Relaxed crystal structures

Bi3GaO6 (Cmc21), relaxed in r2SCANh:
{"group": "Cmc2_1", "cell": {"a": 9.564, "b": 12.018, "c": 5.375}, "sites": [["Bi", "4a", 0, 0.1019, 0], ["Bi", "8b", 0.1911, 0.3809, -0.0219], ["Ga", "4a", 0, 0.3012, 0.5362], ["O", "4a", 0, 0.2714, 0.2058], ["O", "4a", 0, 0.4342, 0.7118], ["O", "8b", 0.1494, 0.0403, 0.258], ["O", "8b", 0.1635, 0.2493, 0.6912]]}

LuBi24Ga7O48 (Cm), relaxed in r2SCANh:
{"group": "Cm", "cell": {"a": 11.138, "b": 19.072, "c": 11.936, "beta": 92.36}, "sites": [["Lu", "2a", 0, 0, 0], ["Bi", "2a", 0.0161, 0, 0.5904], ["Bi", "2a", 0.2707, 0, 0.8006], ["Bi", "2a", 0.5036, 0, 0.5754], ["Bi", "2a", 0.7413, 0, 0.7946], ["Bi", "4b", 0.0077, 0.249, 0.0792], ["Bi", "4b", 0.01, 0.1445, 0.7965], ["Bi", "4b", 0.0182, 0.0908, 0.2957], ["Bi", "4b", 0.024, 0.4114, 0.2833], ["Bi", "4b", 0.028, 0.3367, 0.7777], ["Bi", "4b", 0.2586, 0.2451, 0.3009], ["Bi", "4b", 0.259, 0.3963, 0.0776], ["Bi", "4b", 0.2633, 0.1513, 0.5727], ["Bi", "4b", 0.2684, 0.1021, 0.0683], ["Bi", "4b", 0.2682, 0.3485, 0.5684], ["Ga", "2a", 0.2439, 0, 0.4035], ["Ga", "2a", 0.4872, 0, 0.9981], ["Ga", "2a", 0.7511, 0, 0.4055], ["Ga", "4b", 0.248, 0.2502, 0.8967], ["Ga", "4b", 0.4852, 0.2435, 0.4874], ["O", "2a", 0.1521, 0, 0.2715], ["O", "2a", 0.1774, 0, 0.9573], ["O", "2a", 0.4066, 0, 0.4067], ["O", "2a", 0.4612, 0, 0.1541], ["O", "2a", 0.6375, 0, 0.9442], ["O", "2a", 0.6573, 0, 0.2733], ["O", "2a", 0.913, 0, 0.423], ["O", "2a", 0.9452, 0, 0.1663], ["O", "4b", 0.1372, 0.4202, 0.7081], ["O", "4b", 0.1391, 0.2617, 0.4423], ["O", "4b", 0.1412, 0.0755, 0.7351], ["O", "4b", 0.1432, 0.1674, 0.231], ["O", "4b", 0.1497, 0.348, 0.2017], ["O", "4b", 0.1683, 0.0776, 0.4638], ["O", "4b", 0.1725, 0.263, 0.7592], ["O", "4b", 0.1748, 0.1694, 0.9502], ["O", "4b", 0.1759, 0.3243, 0.9674], ["O", "4b", 0.1792, 0.4203, 0.4591], ["O", "4b", 0.3718, 0.1776, 0.4252], ["O", "4b", 0.3819, 0.076, 0.6391], ["O", "4b", 0.3904, 0.1763, 0.1544], ["O", "4b", 0.3972, 0.4187, 0.6579], ["O", "4b", 0.4008, 0.3349, 0.1471], ["O", "4b", 0.4024, 0.079, 0.9522], ["O", "4b", 0.407, 0.326, 0.448], ["O", "4b", 0.411, 0.2503, 0.917], ["O", "4b", 0.4212, 0.4167, 0.9152], ["O", "4b", 0.4528, 0.2229, 0.634]]}

TlBi24Ga7O48 (Cm), relaxed in r2SCANh:
{"group": "Cm", "cell": {"a": 10.964, "b": 19.167, "c": 11.817, "beta": 90.19}, "sites": [["Tl", "2a", 0, 0, 0], ["Bi", "2a", 0.015, 0, 0.5689], ["Bi", "2a", 0.258, 0, 0.7783], ["Bi", "2a", 0.4977, 0, 0.559], ["Bi", "2a", 0.7462, 0, 0.755], ["Bi", "4b", 0, 0.1007, 0.2857], ["Bi", "4b", 0.0012, 0.1462, 0.7856], ["Bi", "4b", 0.0062, 0.2449, 0.062], ["Bi", "4b", 0.235, 0.4012, 0.0433], ["Bi", "4b", 0.242, 0.1623, 0.5682], ["Bi", "4b", 0.249, 0.3524, 0.5411], ["Bi", "4b", 0.2547, 0.099, 0.0547], ["Bi", "4b", 0.2578, 0.2464, 0.272], ["Bi", "4b", 0.4905, 0.155, 0.7833], ["Bi", "4b", 0.4997, 0.094, 0.2825], ["Ga", "2a", 0.2847, 0, 0.3629], ["Ga", "2a", 0.5219, 0, 0.9681], ["Ga", "2a", 0.7727, 0, 0.3534], ["Ga", "4b", 0.0218, 0.2508, 0.4661], ["Ga", "4b", 0.2695, 0.247, 0.859], ["O", "2a", 0.1267, 0, 0.4038], ["O", "2a", 0.1383, 0, 0.1158], ["O", "2a", 0.3591, 0, 0.9452], ["O", "2a", 0.3688, 0, 0.2243], ["O", "2a", 0.6086, 0, 0.3849], ["O", "2a", 0.6111, 0, 0.1005], ["O", "2a", 0.8292, 0, 0.9347], ["O", "2a", 0.8522, 0, 0.2177], ["O", "4b", 0.0901, 0.1705, 0.4053], ["O", "4b", 0.0915, 0.417, 0.9151], ["O", "4b", 0.0997, 0.087, 0.9122], ["O", "4b", 0.1022, 0.2416, 0.6032], ["O", "4b", 0.1043, 0.3303, 0.4141], ["O", "4b", 0.1084, 0.244, 0.8946], ["O", "4b", 0.1215, 0.1642, 0.1368], ["O", "4b", 0.1273, 0.0783, 0.6511], ["O", "4b", 0.1329, 0.4262, 0.6196], ["O", "4b", 0.1374, 0.3159, 0.1238], ["O", "4b", 0.3284, 0.2248, 0.7159], ["O", "4b", 0.3388, 0.3311, 0.9044], ["O", "4b", 0.3438, 0.4201, 0.4196], ["O", "4b", 0.3575, 0.2453, 0.4434], ["O", "4b", 0.3609, 0.1733, 0.9236], ["O", "4b", 0.3708, 0.0788, 0.4151], ["O", "4b", 0.3757, 0.17, 0.1955], ["O", "4b", 0.3801, 0.4277, 0.6981], ["O", "4b", 0.3857, 0.3216, 0.2139], ["O", "4b", 0.3866, 0.0732, 0.7089]]}

Bi24Ga7AsO48 (Cm), relaxed in r2SCANh:
{"group": "Cm", "cell": {"a": 10.903, "b": 19.091, "c": 12.049, "beta": 92.67}, "sites": [["Bi", "2a", 0, 0, 0], ["Bi", "2a", 0.2331, 0, 0.7714], ["Bi", "2a", 0.4758, 0, 0.9928], ["Bi", "2a", 0.7339, 0, 0.8025], ["Bi", "4b", 0.0013, 0.2453, 0.4978], ["Bi", "4b", 0.2241, 0.1547, 0.0127], ["Bi", "4b", 0.2276, 0.3504, 0.0118], ["Bi", "4b", 0.233, 0.4062, 0.5252], ["Bi", "4b", 0.2441, 0.2542, 0.2884], ["Bi", "4b", 0.2569, 0.0998, 0.4978], ["Bi", "4b", 0.4673, 0.3389, 0.7966], ["Bi", "4b", 0.4803, 0.1491, 0.7739], ["Bi", "4b", 0.4814, 0.404, 0.2759], ["Bi", "4b", 0.484, 0.0984, 0.2697], ["Ga", "2a", 0.2634, 0, 0.1932], ["Ga", "2a", 0.5087, 0, 0.5955], ["Ga", "2a", 0.7545, 0, 0.1847], ["Ga", "4b", 0.0043, 0.2445, 0.0887], ["Ga", "4b", 0.2546, 0.2493, 0.6878], ["As", "2a", 0.0264, 0, 0.5379], ["O", "2a", 0.0991, 0, 0.1642], ["O", "2a", 0.1173, 0, 0.4183], ["O", "2a", 0.3444, 0, 0.6177], ["O", "2a", 0.3626, 0, 0.3211], ["O", "2a", 0.5878, 0, 0.4656], ["O", "2a", 0.5892, 0, 0.1608], ["O", "2a", 0.8076, 0, 0.6484], ["O", "2a", 0.8564, 0, 0.3119], ["O", "4b", 0.0593, 0.226, 0.9474], ["O", "4b", 0.0794, 0.3273, 0.1362], ["O", "4b", 0.0805, 0.4182, 0.6555], ["O", "4b", 0.0897, 0.2458, 0.6686], ["O", "4b", 0.0955, 0.4208, 0.9367], ["O", "4b", 0.0986, 0.1692, 0.1486], ["O", "4b", 0.1063, 0.0712, 0.6055], ["O", "4b", 0.1207, 0.0737, 0.9342], ["O", "4b", 0.121, 0.3237, 0.4451], ["O", "4b", 0.1266, 0.1736, 0.426], ["O", "4b", 0.3251, 0.418, 0.1309], ["O", "4b", 0.326, 0.3311, 0.6399], ["O", "4b", 0.3344, 0.1696, 0.6348], ["O", "4b", 0.3371, 0.0813, 0.1383], ["O", "4b", 0.3397, 0.2537, 0.8248], ["O", "4b", 0.3448, 0.258, 0.1265], ["O", "4b", 0.3511, 0.415, 0.8763], ["O", "4b", 0.36, 0.0749, 0.8387], ["O", "4b", 0.3662, 0.3332, 0.3563], ["O", "4b", 0.3722, 0.1768, 0.3463]]}

Bi24ScGa7O48 (Cm), relaxed in r2SCANh:
{"group": "Cm", "cell": {"a": 11.123, "b": 19.045, "c": 11.893, "beta": 92.27}, "sites": [["Bi", "2a", 0, 0, 0], ["Bi", "2a", 0.234, 0, 0.7741], ["Bi", "2a", 0.4723, 0, 0.9938], ["Bi", "2a", 0.7457, 0, 0.7893], ["Bi", "4b", 0.2379, 0.2495, 0.2784], ["Bi", "4b", 0.2417, 0.356, 0.9989], ["Bi", "4b", 0.2508, 0.4088, 0.4941], ["Bi", "4b", 0.2539, 0.0889, 0.4813], ["Bi", "4b", 0.2576, 0.1632, 0.977], ["Bi", "4b", 0.49, 0.2535, 0.4991], ["Bi", "4b", 0.4924, 0.1031, 0.2757], ["Bi", "4b", 0.4936, 0.3481, 0.7711], ["Bi", "4b", 0.4955, 0.3986, 0.2677], ["Bi", "4b", 0.4996, 0.151, 0.768], ["Sc", "2a", 0.7305, 0, 0.1961], ["Ga", "2a", 0.2162, 0, 0.197], ["Ga", "2a", 0.4817, 0, 0.603], ["Ga", "2a", 0.9742, 0, 0.6016], ["Ga", "4b", 0.2163, 0.2437, 0.6865], ["Ga", "4b", 0.4779, 0.2498, 0.0946], ["O", "2a", 0.1369, 0, 0.6058], ["O", "2a", 0.1896, 0, 0.3532], ["O", "2a", 0.367, 0, 0.144], ["O", "2a", 0.3883, 0, 0.4702], ["O", "2a", 0.6439, 0, 0.6197], ["O", "2a", 0.6809, 0, 0.3538], ["O", "2a", 0.8837, 0, 0.4685], ["O", "2a", 0.9006, 0, 0.1559], ["O", "4b", 0.1031, 0.1779, 0.6236], ["O", "4b", 0.1117, 0.076, 0.8379], ["O", "4b", 0.1203, 0.1746, 0.354], ["O", "4b", 0.1266, 0.42, 0.858], ["O", "4b", 0.1294, 0.0784, 0.1504], ["O", "4b", 0.1291, 0.3321, 0.3466], ["O", "4b", 0.1399, 0.327, 0.6465], ["O", "4b", 0.1409, 0.2495, 0.1152], ["O", "4b", 0.155, 0.4188, 0.119], ["O", "4b", 0.1812, 0.2232, 0.8332], ["O", "4b", 0.3685, 0.08, 0.907], ["O", "4b", 0.3707, 0.238, 0.6421], ["O", "4b", 0.3716, 0.4242, 0.9329], ["O", "4b", 0.3729, 0.3311, 0.429], ["O", "4b", 0.3798, 0.1524, 0.3993], ["O", "4b", 0.3979, 0.4216, 0.6594], ["O", "4b", 0.4006, 0.2384, 0.9571], ["O", "4b", 0.4033, 0.3304, 0.1488], ["O", "4b", 0.4079, 0.174, 0.1632], ["O", "4b", 0.4104, 0.0797, 0.6577]]}

Bi24Ga7AlO48 (Cm), relaxed in r2SCANh:
{"group": "Cm", "cell": {"a": 11.082, "b": 18.962, "c": 11.841, "beta": 92}, "sites": [["Bi", "2a", 0, 0, 0], ["Bi", "2a", 0.232, 0, 0.7717], ["Bi", "2a", 0.4738, 0, 0.9932], ["Bi", "2a", 0.7453, 0, 0.7907], ["Bi", "4b", 0.0013, 0.3498, 0.7701], ["Bi", "4b", 0.2392, 0.2475, 0.2802], ["Bi", "4b", 0.2444, 0.3564, 0.0056], ["Bi", "4b", 0.2526, 0.0896, 0.4813], ["Bi", "4b", 0.2564, 0.1627, 0.978], ["Bi", "4b", 0.2556, 0.408, 0.4958], ["Bi", "4b", 0.491, 0.4, 0.2697], ["Bi", "4b", 0.4926, 0.2507, 0.4987], ["Bi", "4b", 0.4942, 0.348, 0.77], ["Bi", "4b", 0.498, 0.1014, 0.2756], ["Ga", "2a", 0.215, 0, 0.198], ["Ga", "2a", 0.4827, 0, 0.601], ["Ga", "2a", 0.7316, 0, 0.1956], ["Ga", "4b", 0.2187, 0.2441, 0.688], ["Ga", "4b", 0.4781, 0.2495, 0.0942], ["Al", "2a", 0.9712, 0, 0.6], ["O", "2a", 0.128, 0, 0.6077], ["O", "2a", 0.1864, 0, 0.3541], ["O", "2a", 0.3664, 0, 0.1456], ["O", "2a", 0.3893, 0, 0.468], ["O", "2a", 0.6458, 0, 0.6168], ["O", "2a", 0.6873, 0, 0.3434], ["O", "2a", 0.8899, 0, 0.4696], ["O", "2a", 0.8929, 0, 0.1605], ["O", "4b", 0.1069, 0.178, 0.6241], ["O", "4b", 0.1115, 0.0756, 0.8414], ["O", "4b", 0.1211, 0.1723, 0.3566], ["O", "4b", 0.1249, 0.0777, 0.1507], ["O", "4b", 0.1252, 0.422, 0.8611], ["O", "4b", 0.1282, 0.3295, 0.3481], ["O", "4b", 0.1413, 0.2485, 0.1152], ["O", "4b", 0.1462, 0.3289, 0.6476], ["O", "4b", 0.1598, 0.4214, 0.1277], ["O", "4b", 0.179, 0.2232, 0.8345], ["O", "4b", 0.3698, 0.0803, 0.9057], ["O", "4b", 0.3714, 0.4241, 0.9324], ["O", "4b", 0.3724, 0.3274, 0.4292], ["O", "4b", 0.3743, 0.238, 0.645], ["O", "4b", 0.38, 0.1535, 0.3998], ["O", "4b", 0.3978, 0.2403, 0.9573], ["O", "4b", 0.4015, 0.3303, 0.1492], ["O", "4b", 0.4023, 0.4233, 0.6556], ["O", "4b", 0.4125, 0.0801, 0.6575], ["O", "4b", 0.4119, 0.1714, 0.1608]]}

Bi3GaO6 (Cm), no spin, relaxed in r2SCANh:
{"group": "Cm", "cell": {"a": 11.074, "b": 19.002, "c": 11.851, "beta": 91.93}, "sites": [["Bi", "2a", 0, 0, 0], ["Bi", "2a", 0.2348, 0, 0.7744], ["Bi", "2a", 0.4743, 0, 0.9941], ["Bi", "2a", 0.7464, 0, 0.7913], ["Bi", "4b", 0.0019, 0.3502, 0.77], ["Bi", "4b", 0.2387, 0.247, 0.2798], ["Bi", "4b", 0.2443, 0.3566, 0.0054], ["Bi", "4b", 0.2532, 0.0896, 0.4809], ["Bi", "4b", 0.2573, 0.163, 0.9792], ["Bi", "4b", 0.2547, 0.4072, 0.4984], ["Bi", "4b", 0.49, 0.3998, 0.2694], ["Bi", "4b", 0.4921, 0.2505, 0.4979], ["Bi", "4b", 0.4957, 0.3467, 0.7705], ["Bi", "4b", 0.4985, 0.1015, 0.2748], ["Ga", "2a", 0.2146, 0, 0.1983], ["Ga", "2a", 0.4833, 0, 0.6007], ["Ga", "2a", 0.731, 0, 0.1956], ["Ga", "4b", 0.2193, 0.2438, 0.6879], ["Ga", "4b", 0.4781, 0.2496, 0.0938], ["Ga", "2a", 0.9747, 0, 0.5993], ["O", "2a", 0.1375, 0, 0.6066], ["O", "2a", 0.1864, 0, 0.3544], ["O", "2a", 0.366, 0, 0.1453], ["O", "2a", 0.3897, 0, 0.468], ["O", "2a", 0.6465, 0, 0.6174], ["O", "2a", 0.682, 0, 0.3413], ["O", "2a", 0.8853, 0, 0.4655], ["O", "2a", 0.8926, 0, 0.1607], ["O", "4b", 0.1072, 0.178, 0.6242], ["O", "4b", 0.1098, 0.0749, 0.8393], ["O", "4b", 0.1204, 0.172, 0.3561], ["O", "4b", 0.1245, 0.0775, 0.151], ["O", "4b", 0.1258, 0.4223, 0.8606], ["O", "4b", 0.1261, 0.3279, 0.3458], ["O", "4b", 0.1414, 0.248, 0.1142], ["O", "4b", 0.1474, 0.3288, 0.6481], ["O", "4b", 0.1595, 0.4215, 0.1268], ["O", "4b", 0.1784, 0.2225, 0.8342], ["O", "4b", 0.3701, 0.0802, 0.9065], ["O", "4b", 0.3713, 0.4244, 0.9332], ["O", "4b", 0.3703, 0.3264, 0.4297], ["O", "4b", 0.3752, 0.2373, 0.6457], ["O", "4b", 0.3808, 0.1539, 0.3998], ["O", "4b", 0.3977, 0.2405, 0.9568], ["O", "4b", 0.4012, 0.3301, 0.1488], ["O", "4b", 0.3977, 0.4201, 0.6535], ["O", "4b", 0.4132, 0.0798, 0.6577], ["O", "4b", 0.4115, 0.1711, 0.1586]]}

Bi24Ga7BO48 (Cm), relaxed in r2SCANh:
{"group": "Cm", "cell": {"a": 11.057, "b": 18.867, "c": 11.812, "beta": 92.1}, "sites": [["Bi", "2a", 0, 0, 0], ["Bi", "2a", 0.2165, 0, 0.757], ["Bi", "2a", 0.4682, 0, 0.963], ["Bi", "2a", 0.7466, 0, 0.7708], ["Bi", "4b", 0.2152, 0.3505, 0.9879], ["Bi", "4b", 0.2179, 0.399, 0.4847], ["Bi", "4b", 0.2227, 0.1499, 0.9944], ["Bi", "4b", 0.2254, 0.253, 0.262], ["Bi", "4b", 0.2285, 0.0997, 0.487], ["Bi", "4b", 0.4537, 0.0903, 0.2544], ["Bi", "4b", 0.4636, 0.3391, 0.7819], ["Bi", "4b", 0.4684, 0.41, 0.2798], ["Bi", "4b", 0.4743, 0.1443, 0.7522], ["Bi", "4b", 0.4782, 0.2534, 0.4794], ["Ga", "2a", 0.0036, 0, 0.5613], ["Ga", "2a", 0.4843, 0, 0.5607], ["Ga", "2a", 0.7316, 0, 0.164], ["Ga", "4b", 0.2408, 0.251, 0.6663], ["Ga", "4b", 0.4978, 0.2563, 0.0696], ["B", "2a", 0.2573, 0, 0.1561], ["O", "2a", 0.0345, 0, 0.4056], ["O", "2a", 0.1282, 0, 0.1481], ["O", "2a", 0.3157, 0, 0.271], ["O", "2a", 0.3243, 0, 0.5992], ["O", "2a", 0.5153, 0, 0.4094], ["O", "2a", 0.5668, 0, 0.1495], ["O", "2a", 0.8277, 0, 0.2959], ["O", "2a", 0.8526, 0, 0.6139], ["O", "4b", 0.0441, 0.2214, 0.9245], ["O", "4b", 0.0575, 0.4204, 0.6257], ["O", "4b", 0.0623, 0.3315, 0.1055], ["O", "4b", 0.0773, 0.2477, 0.6467], ["O", "4b", 0.0918, 0.168, 0.3998], ["O", "4b", 0.0933, 0.4228, 0.8926], ["O", "4b", 0.0956, 0.0778, 0.6083], ["O", "4b", 0.0985, 0.3233, 0.4132], ["O", "4b", 0.1053, 0.0755, 0.9156], ["O", "4b", 0.108, 0.177, 0.136], ["O", "4b", 0.2976, 0.4193, 0.1052], ["O", "4b", 0.3055, 0.3308, 0.6013], ["O", "4b", 0.3127, 0.0667, 0.1041], ["O", "4b", 0.3168, 0.1704, 0.6081], ["O", "4b", 0.3245, 0.2588, 0.8024], ["O", "4b", 0.3404, 0.346, 0.3587], ["O", "4b", 0.342, 0.2626, 0.1125], ["O", "4b", 0.3446, 0.1765, 0.3328], ["O", "4b", 0.3479, 0.0751, 0.8267], ["O", "4b", 0.3503, 0.4204, 0.8603]]}

YBi24Ga7O48 (Cm), relaxed in r2SCANh:
{"group": "Cm", "cell": {"a": 11.188, "b": 19.288, "c": 11.586, "beta": 91.57}, "sites": [["Y", "2a", 0, 0, 0], ["Bi", "2a", 0.0073, 0, 0.5367], ["Bi", "2a", 0.2585, 0, 0.7406], ["Bi", "2a", 0.4772, 0, 0.4989], ["Bi", "2a", 0.7296, 0, 0.7154], ["Bi", "4b", 0.0031, 0.1046, 0.2591], ["Bi", "4b", 0.0038, 0.1405, 0.7542], ["Bi", "4b", 0.0126, 0.3338, 0.7207], ["Bi", "4b", 0.0177, 0.4109, 0.2247], ["Bi", "4b", 0.2469, 0.3958, 0.0016], ["Bi", "4b", 0.2476, 0.2537, 0.2304], ["Bi", "4b", 0.2514, 0.1543, 0.5067], ["Bi", "4b", 0.2544, 0.36, 0.4992], ["Bi", "4b", 0.2577, 0.101, 0.008], ["Bi", "4b", 0.4921, 0.2492, 0.0232], ["Ga", "2a", 0.2194, 0, 0.3029], ["Ga", "2a", 0.4723, 0, 0.9369], ["Ga", "2a", 0.7707, 0, 0.2804], ["Ga", "4b", 0.2359, 0.246, 0.8165], ["Ga", "4b", 0.4764, 0.2407, 0.4326], ["O", "2a", 0.129, 0, 0.1658], ["O", "2a", 0.1715, 0, 0.908], ["O", "2a", 0.3797, 0, 0.3295], ["O", "2a", 0.4208, 0, 0.0892], ["O", "2a", 0.6182, 0, 0.8744], ["O", "2a", 0.6273, 0, 0.1836], ["O", "2a", 0.8621, 0, 0.1377], ["O", "2a", 0.9192, 0, 0.3633], ["O", "4b", 0.1065, 0.189, 0.1725], ["O", "4b", 0.1208, 0.3437, 0.1215], ["O", "4b", 0.1299, 0.2741, 0.3953], ["O", "4b", 0.13, 0.4228, 0.6192], ["O", "4b", 0.1311, 0.0749, 0.6793], ["O", "4b", 0.1434, 0.2543, 0.6824], ["O", "4b", 0.1567, 0.0802, 0.3708], ["O", "4b", 0.1627, 0.169, 0.883], ["O", "4b", 0.1732, 0.3261, 0.8774], ["O", "4b", 0.2003, 0.4198, 0.3517], ["O", "4b", 0.359, 0.183, 0.3602], ["O", "4b", 0.3639, 0.0745, 0.569], ["O", "4b", 0.3662, 0.3243, 0.0837], ["O", "4b", 0.3667, 0.1813, 0.103], ["O", "4b", 0.384, 0.4267, 0.6053], ["O", "4b", 0.3916, 0.081, 0.8894], ["O", "4b", 0.398, 0.241, 0.8352], ["O", "4b", 0.4161, 0.2201, 0.5761], ["O", "4b", 0.429, 0.33, 0.3938], ["O", "4b", 0.4303, 0.4171, 0.8931]]}

Bi24InGa7O48 (Cm), relaxed in r2SCANh:
{"group": "Cm", "cell": {"a": 10.806, "b": 19.168, "c": 12.017, "beta": 90.35}, "sites": [["Bi", "2a", 0, 0, 0], ["Bi", "2a", 0.2448, 0, 0.7986], ["Bi", "2a", 0.4938, 0, 0.0056], ["Bi", "2a", 0.7445, 0, 0.8022], ["Bi", "4b", 0.0013, 0.4029, 0.2846], ["Bi", "4b", 0.0064, 0.1547, 0.7816], ["Bi", "4b", 0.0071, 0.3457, 0.7836], ["Bi", "4b", 0.0117, 0.096, 0.2825], ["Bi", "4b", 0.2439, 0.2518, 0.3013], ["Bi", "4b", 0.2551, 0.404, 0.5225], ["Bi", "4b", 0.2564, 0.0956, 0.5216], ["Bi", "4b", 0.2564, 0.3446, 0.0206], ["Bi", "4b", 0.257, 0.155, 0.0217], ["Bi", "4b", 0.4937, 0.2501, 0.5045], ["In", "2a", 0.736, 0, 0.2093], ["Ga", "2a", 0.2291, 0, 0.2036], ["Ga", "2a", 0.4769, 0, 0.6012], ["Ga", "2a", 0.9764, 0, 0.5995], ["Ga", "4b", 0.2268, 0.2502, 0.7043], ["Ga", "4b", 0.4772, 0.2506, 0.1013], ["O", "2a", 0.1415, 0, 0.6287], ["O", "2a", 0.1429, 0, 0.3368], ["O", "2a", 0.3841, 0, 0.4705], ["O", "2a", 0.3931, 0, 0.1732], ["O", "2a", 0.6249, 0, 0.3461], ["O", "2a", 0.6414, 0, 0.6315], ["O", "2a", 0.8866, 0, 0.4666], ["O", "2a", 0.9158, 0, 0.1722], ["O", "4b", 0.1141, 0.3249, 0.3649], ["O", "4b", 0.1165, 0.0747, 0.8584], ["O", "4b", 0.1169, 0.177, 0.363], ["O", "4b", 0.1167, 0.4252, 0.863], ["O", "4b", 0.1392, 0.2506, 0.8367], ["O", "4b", 0.142, 0.2492, 0.1297], ["O", "4b", 0.1435, 0.4115, 0.1537], ["O", "4b", 0.1485, 0.1689, 0.652], ["O", "4b", 0.1495, 0.332, 0.6523], ["O", "4b", 0.1541, 0.0826, 0.1531], ["O", "4b", 0.3645, 0.3245, 0.4431], ["O", "4b", 0.3655, 0.4264, 0.9455], ["O", "4b", 0.3663, 0.0746, 0.9434], ["O", "4b", 0.3657, 0.1754, 0.4421], ["O", "4b", 0.3886, 0.2498, 0.9683], ["O", "4b", 0.391, 0.2499, 0.6743], ["O", "4b", 0.3971, 0.1704, 0.1543], ["O", "4b", 0.3998, 0.0817, 0.6532], ["O", "4b", 0.4004, 0.4184, 0.6525], ["O", "4b", 0.4006, 0.3324, 0.1526]]}
